Relaxed surfaces of ZnMnO3 (R-3)

Miller indices refer to the conventional cell with roughly a = 5.0 Å, c = 13.8 Å. A slab's termination, or an adsorbate's site, needn't be the most stable one. Unless it was free, the lattice is the bulk crystal's, which may come from another functional.

A (0001) slab (6 Mn, 18 O and 6 Zn atoms, net moment 18 μB), relaxed in r2SCAN+U:
30
Lattice="4.961 0 0 -2.4805 4.2964 0 0 0 27.1357" pbc="T T F"
Zn 0 0 7.669
O 1.856 0.025 7.898
O 4.012 1.595 7.898
O 1.574 2.677 7.898
Mn 0 2.864 8.894
Mn 2.481 1.432 9.004
O 0.857 1.582 10.019
O -1.539 2.763 10.019
O 0.682 4.248 10.019
Zn 0 0 10.859
Zn 0 2.864 11.705
O 1.514 0.106 12.508
O 4.112 1.258 12.508
O 1.816 2.932 12.508
Mn 2.481 1.432 13.459
Mn 0 0 13.677
O 3.33 0.174 14.627
O 0.966 1.326 14.627
O 3.145 2.797 14.627
Zn 0 2.864 15.431
Zn 2.481 1.432 16.277
O -0.682 1.481 17.117
O 1.539 2.966 17.117
O -0.857 4.146 17.117
Mn 0 0 18.132
Mn 0 2.864 18.242
O 0.625 1.408 19.238
O -1.574 3.052 19.238
O 0.949 4.134 19.238
Zn 2.481 1.432 19.466
